Relaxed point defects in YCa3Sc8O16 (Pm)

Each is one defect in a periodic cell, named by the atoms that it adds and removes. Nearby atoms may have rearranged, and its site needn't be the most stable one. Unless it was free, the lattice is the bulk crystal's, which may come from another functional.

One O vacancy (Ca9O47Sc24Y3), relaxed in r2SCAN:
83
Lattice="0 -9.3935 0 -9.4338 0 -0.0121 -0.0142 0 -11.111" pbc="T T T"
O -3.548 -9.39 -10.884
O -3.548 -6.266 -10.884
O -3.55 -3.131 -10.867
O -0.774 -6.263 -10.255
O -0.773 -3.131 -10.254
O -0.774 0 -10.255
Sc -5.478 -9.392 -9.933
Sc -8.777 -7.828 -9.864
Sc -5.478 -6.263 -9.933
Sc -8.778 -4.697 -9.87
Sc -5.477 -3.131 -9.922
Sc -8.778 -1.565 -9.87
Ca -2.418 -7.828 -9.421
Ca -2.415 -4.697 -9.401
Ca -2.415 -1.565 -9.401
O -7.467 -6.261 -9.219
O -7.468 -3.131 -9.216
O -7.467 -0.001 -9.219
O -4.929 -7.828 -8.725
O -4.921 -4.7 -8.719
O -4.921 -1.563 -8.719
O -0.184 -7.828 -7.943
O -0.19 -4.699 -7.949
O -0.19 -1.564 -7.949
O -2.746 -6.261 -7.51
O -2.75 -3.131 -7.48
O -2.746 -0.001 -7.51
Ca -7.12 -7.828 -7.262
Ca -7.132 -4.697 -7.271
Ca -7.132 -1.565 -7.271
Sc -4.032 -7.828 -6.822
Sc -4.049 -4.705 -6.801
Sc -4.049 -1.557 -6.801
Sc -0.777 -6.263 -6.745
Sc -0.769 -3.131 -6.749
Sc -0.777 0.001 -6.745
O -5.469 -9.383 -6.392
O -5.469 -6.272 -6.392
O -5.488 -3.131 -6.394
O -8.281 -6.263 -5.808
O -8.281 -3.131 -5.812
O -8.281 0 -5.808
O -1.24 -7.828 -5.265
O -1.209 -4.693 -5.276
O -1.209 -1.569 -5.276
O -3.918 -4.676 -4.704
O -3.918 -1.587 -4.704
Sc -8.676 -7.828 -4.373
Sc -8.681 -4.694 -4.375
Sc -8.681 -1.568 -4.375
Sc -5.433 -6.237 -4.329
Sc -5.424 -3.131 -4.325
Sc -5.433 -0.025 -4.329
Y -2.321 -6.245 -3.799
Y -2.336 -3.131 -3.81
Y -2.321 -0.017 -3.799
O -6.702 -7.828 -3.603
O -6.725 -4.686 -3.592
O -6.725 -1.576 -3.592
O -9.331 -9.392 -3.194
O -9.331 -6.264 -3.194
O -9.345 -3.131 -3.198
O -4.412 -6.251 -2.484
O -4.426 -3.131 -2.453
O -4.412 -0.011 -2.484
O -1.979 -7.828 -1.985
O -1.981 -4.685 -1.98
O -1.981 -1.577 -1.98
Ca -7.05 -6.262 -1.694
Ca -7.042 -3.131 -1.686
Ca -7.05 0 -1.694
Sc -0.68 -9.391 -1.219
Sc -3.967 -7.828 -1.211
Sc -0.68 -6.265 -1.219
Sc -3.964 -4.696 -1.18
Sc -0.676 -3.131 -1.22
Sc -3.964 -1.566 -1.18
O -8.675 -7.828 -0.855
O -8.676 -4.697 -0.858
O -8.676 -1.566 -0.858
O -5.864 -7.828 -0.302
O -5.868 -4.698 -0.289
O -5.868 -1.564 -0.289
